Relaxed structures from a DFT study of an O vacancy in a stack of amorphous Al2O3 between TiN(001) electrodes

They can include metastable forms and reference structures, such as a clean host or a free molecule. Learned potentials proposed many of the starting structures, and made any amorphous part.

A periodic cell (Al68N65O101Ti65, net moment 1 μB), relaxed in HSE06:
299
Lattice="10.79 0 0 0 10.79 0 0.0712 -0.8978 25.9764" pbc="T T T"
Ti 6.311 2.316 0.024
N 8.282 2.728 0.037
Ti 3.856 3.938 0.02
N 0.825 7.707 0.016
N 6.672 0.206 0.066
Ti 8.664 0.636 0.094
Ti 2.065 1.386 0.129
Ti 10.248 3.127 0.098
Ti 7.773 4.77 0.067
Ti 1.213 5.737 0.061
Ti 5.455 6.529 0.13
N 7.458 6.943 0.146
Ti 9.539 7.357 0.1
Ti 2.861 8.167 0.134
N 9.098 9.366 0.082
Ti 0.334 9.675 0.145
Ti 4.66 10.61 0.133
Ti 7.128 8.982 0.2
Ti 3.324 6.04 2.01
Ti 0.022 1.121 2.132
N 2.065 1.506 2.14
Ti 4.103 1.935 2.08
N 6.217 2.335 2.11
Ti 8.327 2.744 2.142
N 10.361 3.169 2.113
Ti 1.625 3.558 2.061
N 3.728 3.991 2.077
Ti 5.813 4.429 2.132
N 7.876 4.819 2.148
Ti 9.942 5.215 2.119
N 1.235 5.646 2.09
Ti 0.83 7.71 2.134
N 2.9 8.139 2.143
Ti 2.496 10.235 2.077
N 4.554 10.642 2.141
Ti 6.621 0.261 2.18
N 8.721 0.679 2.163
N 5.394 6.478 2.156
Ti 7.46 6.909 2.191
N 9.544 7.309 2.168
Ti 4.997 8.55 2.166
N 7.052 8.982 2.177
Ti 9.121 9.385 2.212
N 0.418 9.8 2.169
Ti 4.533 -0.115 4.214
N 10.778 1.11 4.233
Ti 2.056 1.49 4.194
N 4.142 1.94 4.224
N 8.297 2.764 4.244
Ti 10.335 3.202 4.188
N 1.654 3.598 4.211
Ti 3.757 3.995 4.211
N 5.793 4.428 4.23
N 9.954 5.256 4.221
Ti 1.274 5.708 4.22
N 3.313 6.081 4.214
Ti 5.346 6.483 4.224
Ti 2.877 8.189 4.234
N 4.978 8.58 4.224
Ti 0.434 9.795 4.24
N 2.484 10.248 4.218
N 6.637 0.275 4.268
Ti 8.719 0.719 4.274
Ti 6.249 2.367 4.251
Ti 7.843 4.809 4.261
N 7.464 6.921 4.265
Ti 9.557 7.317 4.285
N 0.814 7.741 4.264
Ti 7.045 9.002 4.298
N 9.117 9.412 4.299
N 4.548 -0.112 6.312
Ti 10.78 1.148 6.336
N 2.06 1.552 6.306
Ti 4.117 2.002 6.35
N 6.209 2.365 6.314
Ti 1.675 3.656 6.349
N 3.722 4.025 6.292
Ti 5.749 4.439 6.326
N 7.875 4.862 6.338
Ti 10.011 5.288 6.324
N 1.236 5.693 6.298
N 5.378 6.513 6.325
N 2.89 8.169 6.303
Ti 4.987 8.58 6.296
N 7.045 9.004 6.35
N 0.399 9.84 6.341
Ti 6.638 0.254 6.352
N 8.711 0.722 6.365
Ti 8.284 2.776 6.376
N 10.371 3.214 6.35
Ti 3.282 6.038 6.384
Ti 7.483 6.978 6.381
N 9.545 7.344 6.36
Ti 0.794 7.729 6.393
Ti 9.105 9.431 6.37
Ti 2.468 10.266 6.376
Ti 4.435 -0.156 8.329
Ti 1.992 1.45 8.333
Ti 6.298 2.422 8.331
Ti 3.814 4.015 8.331
Ti 7.88 4.814 8.346
Ti 1.208 5.745 8.339
Ti 5.411 6.501 8.336
Ti 2.949 8.324 8.301
Ti 6.919 9.039 8.349
Ti 8.791 0.82 8.388
Ti 10.268 3.275 8.414
N 9.945 5.317 8.431
Ti 9.504 7.295 8.377
N 4.963 8.609 8.409
Ti 0.467 9.886 8.357
N 10.777 1.157 8.489
N 4.123 1.957 8.518
N 1.656 3.665 8.516
N 5.811 4.439 8.486
N 2.452 10.283 8.535
N 6.623 0.294 8.553
N 8.305 2.801 8.557
N 3.356 6.13 8.556
N 7.431 6.968 8.605
N 9.108 9.457 8.582
N 0.801 7.795 8.652
Al 1.65 3.593 10.426
Al 3.465 6.349 10.419
O 4.584 0.011 10.495
Al 6.573 0.279 10.494
O 2.136 1.717 10.497
Al 4.094 1.892 10.484
O 6.069 2.17 10.463
O 3.552 3.848 10.524
Al 7.335 6.987 10.535
Al 9.047 9.464 10.543
O 10.644 3.653 10.572
O 7.84 5.074 10.591
O 1.58 5.97 10.619
O 5.341 6.604 10.598
Al 1.034 7.956 10.552
O 2.898 8.181 10.583
O 7.115 9.11 10.552
O 0.268 9.729 10.606
O 8.552 0.487 10.696
O 9.24 7.546 10.701
Al 6.842 3.63 11.081
Al 1.196 0.364 11.239
Al 9.327 4.414 11.393
Al 3.761 9.513 11.422
O 8.328 2.992 11.954
O 0.126 1.402 12.213
Al 9.074 1.356 12.165
O 3.517 5.919 12.239
O 2.446 -0.378 12.28
O 6.448 0.073 12.301
O 4.221 2.114 12.3
Al 3.818 3.955 12.342
O 5.764 4.386 12.298
O 0.687 7.622 12.321
O 1.798 3.989 12.359
Al 5.316 6.721 12.438
O 7.108 7.245 12.367
Al 1.64 5.924 12.458
Al 9.521 7.468 12.538
O 4.932 8.64 12.512
Al 6.927 9.122 12.543
O 8.82 9.273 12.494
O 9.667 5.587 12.703
Al 0.951 2.642 13.22
Al 5.26 0.978 13.252
O 8.998 0.766 13.883
Al 5.91 3.628 13.911
O 10.285 3.303 14.06
Al 2.448 -0.36 14.182
O 4.325 -0.231 14.193
O 6.227 2.021 14.214
O 4.181 4.03 14.184
O 1.051 6.042 14.173
O 4.985 6.892 14.22
O 2.161 2.203 14.339
Al 10.34 5.103 14.331
O 9.805 7.946 14.286
Al 0.865 8.046 14.292
O 2.627 8.555 14.274
Al 4.376 8.599 14.338
Al 9.068 9.687 14.371
O 0.631 10.007 14.442
O 7.189 9.423 14.576
Al 9.453 1.999 15.031
O 6.499 4.787 15.065
Al 4.821 5.555 15.332
Al 2.794 3.514 15.403
O 9.299 5.339 15.722
O 3.193 5.244 15.919
O 2.467 0.159 15.975
Al 0.557 -0.194 16.138
O 8.23 2.705 16.081
Al 6.338 9.801 16.096
O 10.68 1.516 16.211
O 1.149 4.014 16.179
Al 7.769 4.454 16.238
O 4.836 8.819 16.15
O 9.473 10.08 16.188
O 5.832 0.712 16.572
Al 3.962 0.923 16.631
O 3.605 2.688 16.839
Al 1.908 5.57 17.032
O 5.212 6.209 16.973
Al 6.933 2.005 17.161
Al 0.458 2.815 17.241
Al 9.426 6.353 17.221
Al 4.225 7.632 17.362
O 6.426 3.651 17.508
O 2.497 7.336 17.503
O 7.829 5.711 17.597
O 7.181 9.359 17.634
O 0.322 6.11 17.774
Al 8.959 9.595 17.794
O 0.944 9.902 17.797
Al 0.861 8.043 18.001
O 9.586 7.953 17.988
Al 6.189 5.31 18.105
O 3.79 0.521 18.327
O 1.512 1.932 18.334
O 10.134 3.622 18.401
O 2.068 4.579 18.528
Al 2.036 0.261 18.611
O 7.947 1.418 18.591
Al 2.917 3.044 18.581
O 4.97 7.831 18.951
Al 6.373 8.84 19.18
Al 0.385 4.968 19.293
Al 8.959 2.706 19.352
O 9.319 9.944 19.516
O 5.47 5.229 19.703
O 0.613 8.108 19.804
O 5.761 -0.514 19.936
O 5.861 1.923 20
O 9.708 5.977 19.967
Al 9.53 7.905 20.025
Al 7.024 0.671 20.073
O 3.692 2.837 20.139
O 7.806 3.81 20.133
O 7.585 7.938 20.054
Al 4.27 0.874 20.151
O 2.466 0.199 20.259
Al 5.968 3.615 20.418
Al 4.612 6.733 20.382
O 2.928 6.744 20.521
O 9.926 1.875 20.564
O 0.847 4.256 20.841
Al 9.634 0.137 20.966
Al 8.72 5.04 21.089
Al 1.817 7.902 21.116
O 7.927 0.258 21.534
O 5.42 7.507 21.734
O 9.244 8.079 21.847
Al 0.067 2.801 21.862
Al 7.345 7.673 21.851
O 0.18 -0.023 22.034
Al 2.042 0.29 21.965
O 4.048 1.024 21.997
O 7.489 5.865 22.004
O 1.796 2.245 22.125
Al 3.678 2.968 22.066
O 5.567 3.689 22.107
O 2.372 9.239 22.104
O 9.604 4.048 22.214
Al 1.501 5.184 22.192
O 0.915 6.838 22.245
O 3.188 4.767 22.482
Al 6.608 4.74 23.143
Al 10.392 7.634 23.154
O 6.842 8.788 23.225
Al 7.395 -0.235 23.268
Al 5.075 8.13 23.442
O 0.926 4.351 23.708
Al 4.451 0.83 23.809
O 10.684 2 23.751
Al 10.726 0.076 23.893
O 1.993 0.308 23.873
O 6.23 0.939 23.865
O 3.592 2.576 23.89
Al 3.738 5.628 23.925
O 5.489 5.826 23.945
O 3.354 7.392 23.856
Al 2.472 9.167 23.914
O 4.325 9.73 23.91
O 8.955 -0.244 24.018
Al 1.673 2.526 23.995
Al 9.728 4.53 23.957
O 9.662 6.327 24.027
O 0.497 8.94 24.009
O 7.93 4.109 24.082
N 3.383 5.166 25.723
N 10.848 0.168 25.925
N 4.233 0.952 25.87
N 1.711 2.624 25.893
N 10.006 4.31 25.889
N 2.543 9.265 25.905
N 5.864 3.502 25.955
N 5.123 7.693 25.961

A periodic cell (Al68N65O102Ti65), relaxed in HSE06:
300
Lattice="10.79 0 0 0 10.79 0 0.0712 -0.8978 25.9764" pbc="T T T"
Ti 6.317 2.304 0.017
N 8.295 2.717 0.045
Ti 3.849 3.965 0.007
Ti 7.805 4.761 0.016
N 0.833 7.706 0.026
N 6.677 0.205 0.065
Ti 8.677 0.627 0.089
Ti 2.068 1.425 0.118
Ti 10.263 3.125 0.051
Ti 1.224 5.732 0.062
Ti 5.479 6.518 0.103
N 7.476 6.924 0.134
Ti 9.539 7.323 0.079
Ti 2.882 8.159 0.124
N 9.109 9.354 0.07
Ti 0.341 9.681 0.15
Ti 4.658 10.613 0.127
Ti 7.132 8.982 0.186
Ti 3.344 6.036 2.002
Ti 0.035 1.091 2.138
N 2.078 1.491 2.13
Ti 4.121 1.92 2.076
N 6.233 2.321 2.1
Ti 8.34 2.735 2.147
N 10.38 3.152 2.099
Ti 1.649 3.537 2.059
N 3.746 3.977 2.064
Ti 5.837 4.402 2.129
N 7.892 4.801 2.127
Ti 9.95 5.213 2.118
N 1.254 5.636 2.085
N 5.411 6.462 2.141
Ti 0.845 7.712 2.138
N 2.913 8.133 2.138
Ti 5.005 8.544 2.149
Ti 2.507 10.233 2.075
N 4.569 10.631 2.132
Ti 6.634 0.252 2.176
N 8.734 0.66 2.159
Ti 7.473 6.881 2.178
N 9.558 7.293 2.161
N 7.063 8.963 2.164
Ti 9.137 9.354 2.199
N 0.433 9.785 2.17
N 10.797 1.083 4.23
Ti 2.076 1.467 4.184
N 4.163 1.913 4.21
Ti 6.27 2.344 4.238
N 8.318 2.736 4.233
Ti 10.354 3.18 4.201
N 1.674 3.572 4.206
Ti 3.775 3.975 4.213
N 5.813 4.402 4.215
N 9.975 5.227 4.216
Ti 1.297 5.681 4.222
N 3.334 6.054 4.213
Ti 5.37 6.452 4.218
Ti 2.902 8.154 4.23
N 4.999 8.547 4.217
Ti 0.452 9.76 4.234
N 2.504 10.216 4.21
Ti 4.554 10.64 4.201
N 6.658 0.245 4.263
Ti 8.742 0.684 4.279
Ti 7.863 4.787 4.254
N 7.485 6.89 4.255
Ti 9.577 7.276 4.277
N 0.835 7.707 4.259
Ti 7.071 8.964 4.288
N 9.138 9.377 4.294
N 4.574 -0.159 6.301
Ti 6.665 0.204 6.339
Ti 10.806 1.103 6.326
N 2.088 1.506 6.289
Ti 4.149 1.952 6.332
N 6.237 2.321 6.305
Ti 8.316 2.716 6.348
N 10.397 3.167 6.347
Ti 1.695 3.614 6.337
N 3.749 3.983 6.291
Ti 5.779 4.402 6.302
N 7.903 4.819 6.335
Ti 10.039 5.234 6.312
N 1.261 5.648 6.301
N 5.402 6.474 6.321
N 2.916 8.123 6.304
Ti 5.013 8.542 6.292
N 7.07 8.964 6.342
N 0.423 9.79 6.343
N 8.739 0.677 6.363
Ti 3.305 6.004 6.385
Ti 7.5 6.945 6.376
N 9.569 7.303 6.363
Ti 0.826 7.679 6.386
Ti 9.124 9.399 6.371
Ti 2.496 10.213 6.367
Ti 4.468 -0.206 8.318
Ti 2.024 1.362 8.308
Ti 6.336 2.402 8.317
Ti 3.853 3.959 8.33
Ti 7.899 4.775 8.341
Ti 1.235 5.704 8.347
Ti 5.441 6.442 8.335
Ti 2.961 8.27 8.313
Ti 6.962 8.965 8.348
Ti 8.836 0.733 8.393
Ti 10.282 3.233 8.411
N 9.972 5.266 8.41
Ti 9.543 7.246 8.374
N 4.991 8.557 8.401
Ti 0.491 9.795 8.361
N 6.66 0.24 8.525
N 10.807 1.086 8.483
N 4.166 1.897 8.476
N 8.339 2.749 8.517
N 1.682 3.598 8.483
N 5.841 4.397 8.455
N 2.484 10.214 8.524
N 3.381 6.074 8.575
N 7.466 6.91 8.601
N 9.141 9.376 8.596
N 0.827 7.728 8.667
Al 6.632 0.271 10.436
O 2.185 1.585 10.408
Al 4.153 1.845 10.443
O 6.132 2.179 10.432
Al 1.667 3.395 10.361
O 3.63 3.745 10.444
Al 3.494 6.339 10.432
O 4.656 -0.028 10.459
O 10.651 3.612 10.512
Al 7.36 6.936 10.535
O 8.578 0.385 10.641
O 7.867 5.032 10.618
O 5.394 6.572 10.622
O 2.926 8.136 10.583
O 7.157 8.978 10.563
Al 9.089 9.343 10.61
O 1.543 5.988 10.655
Al 1.032 7.836 10.685
O 0.288 9.581 10.658
O 9.301 7.454 10.819
Al 1.211 0.265 11.176
Al 6.863 3.615 11.194
Al 9.385 4.383 11.433
Al 3.812 9.477 11.397
O 8.37 2.942 11.916
O 0.048 1.269 12.044
Al 9.028 1.281 12.137
O 1.869 3.638 12.136
O 2.492 -0.405 12.207
O 6.582 0.106 12.218
O 4.322 2.079 12.247
O 3.535 5.803 12.199
Al 3.769 3.843 12.294
O 5.787 4.458 12.391
O 7.195 7.133 12.423
Al 1.67 5.769 12.454
Al 5.339 6.608 12.477
O 5.014 8.638 12.456
Al 6.875 9.114 12.516
O 0.963 7.509 12.614
O 8.787 9.18 12.567
O 9.784 5.5 12.797
Al 9.095 7.27 12.784
Al 0.858 2.46 13.094
Al 5.483 1.073 13.178
O 8.925 0.697 13.84
Al 5.793 3.716 14.032
O 1.459 4.997 13.995
O 4.527 -0.054 14.099
Al 2.749 0.04 14.054
O 2.004 1.682 14.071
O 6.43 2.175 14.083
O 10.199 3.018 14.05
O 4.03 3.931 14.149
O 4.991 6.973 14.229
Al 1.194 8.297 14.258
O 2.826 8.929 14.316
Al 4.638 8.823 14.376
O 6.857 9.375 14.426
Al 8.855 9.705 14.408
Al 10.618 4.696 14.521
O 9.273 7.871 14.568
O 0.342 9.828 14.769
Al 9.234 1.84 15.143
Al 2.608 3.917 15.297
O 6.348 4.807 15.275
Al 4.819 5.805 15.5
O 0.857 7.094 15.516
O 9.395 5.424 15.551
O 3.141 5.505 15.923
O 2.653 0.299 15.971
O 0.913 3.972 16.027
O 8.423 -0.311 16.127
Al 0.899 0.04 16.107
Al 9.947 7.086 16.109
O 8.141 2.87 16.22
Al 7.928 4.704 16.177
O 4.921 9.008 16.213
Al 6.515 9.993 16.156
O 10.57 1.449 16.326
O 5.825 0.915 16.584
Al 4.018 1.189 16.693
O 3.459 2.913 16.732
Al 1.8 6.1 16.904
O 5.128 6.42 17.116
Al 6.837 2.182 17.33
Al 0.379 2.871 17.263
O 9.847 8.465 17.303
Al 4.21 7.917 17.447
O 7.718 5.658 17.569
O 2.456 7.712 17.578
O 0.219 6.451 17.76
O 7.041 9.362 17.824
Al 8.775 9.773 17.761
O 1.03 10.126 17.773
O 6.002 3.568 18.048
Al 6.136 5.372 18.136
Al 0.761 8.304 18.087
O 1.938 4.83 18.284
O 3.826 0.706 18.37
O 1.537 2.127 18.359
O 10.078 3.723 18.384
Al 2.893 3.365 18.506
Al 2.078 0.47 18.637
O 7.891 1.459 18.667
Al 0.24 5.21 19.096
O 4.786 8.007 19.115
Al 8.9 2.801 19.33
Al 6.295 8.847 19.331
O 9.267 9.927 19.512
O 5.435 5.435 19.756
O 0.493 8.276 19.863
O 9.649 6.131 20.026
O 5.732 -0.511 20.133
O 5.758 1.875 20.116
O 3.745 3.221 20.07
O 7.749 3.849 20.128
Al 6.99 0.72 20.153
Al 4.308 0.761 20.192
Al 5.721 3.639 20.153
O 7.549 7.972 20.165
Al 9.447 7.974 20.222
O 2.469 0.235 20.269
O 9.986 1.925 20.429
Al 4.499 6.789 20.449
O 0.895 4.453 20.643
O 2.786 6.719 20.684
Al 9.649 0.216 20.923
Al 8.649 5.084 21.038
Al 1.721 8.013 21.147
Al 0.176 3.032 21.495
O 7.971 0.331 21.56
O 5.356 7.533 21.807
Al 7.286 7.673 21.94
O 0.154 0.041 22.042
Al 2.015 0.374 21.974
O 3.976 1.102 21.993
Al 3.769 3.08 22.032
O 5.557 3.709 21.984
Al 1.62 5.377 21.992
O 9.172 8.16 21.991
O 1.708 2.311 22.075
O 9.645 4.071 22.095
O 7.488 5.89 22.057
O 2.365 9.308 22.112
O 0.841 6.935 22.259
O 3.216 4.819 22.474
Al 6.606 4.671 23.073
Al 10.351 7.661 23.232
Al 7.404 -0.195 23.27
O 6.799 8.84 23.267
Al 5.03 8.224 23.454
O 0.942 4.413 23.599
Al 4.422 0.894 23.803
Al 10.722 0.133 23.906
O 1.971 0.347 23.877
O 6.213 0.965 23.859
Al 1.62 2.645 23.943
O 3.568 2.636 23.867
Al 9.786 4.495 23.868
Al 3.754 5.642 23.927
O 3.359 7.414 23.871
Al 2.441 9.221 23.923
O 4.287 9.795 23.914
O 8.954 -0.224 24.046
O 10.676 2.017 23.981
O 7.964 4.062 24.03
O 5.502 5.697 23.977
O 9.658 6.298 24.045
O 0.494 8.977 24.032
N 3.388 5.174 25.728
N 4.234 0.974 25.865
N 1.739 2.659 25.893
N 10.027 4.297 25.869
N 5.136 7.693 25.934
N 2.546 9.276 25.91
N 10.857 0.153 25.969
N 5.882 3.494 25.961
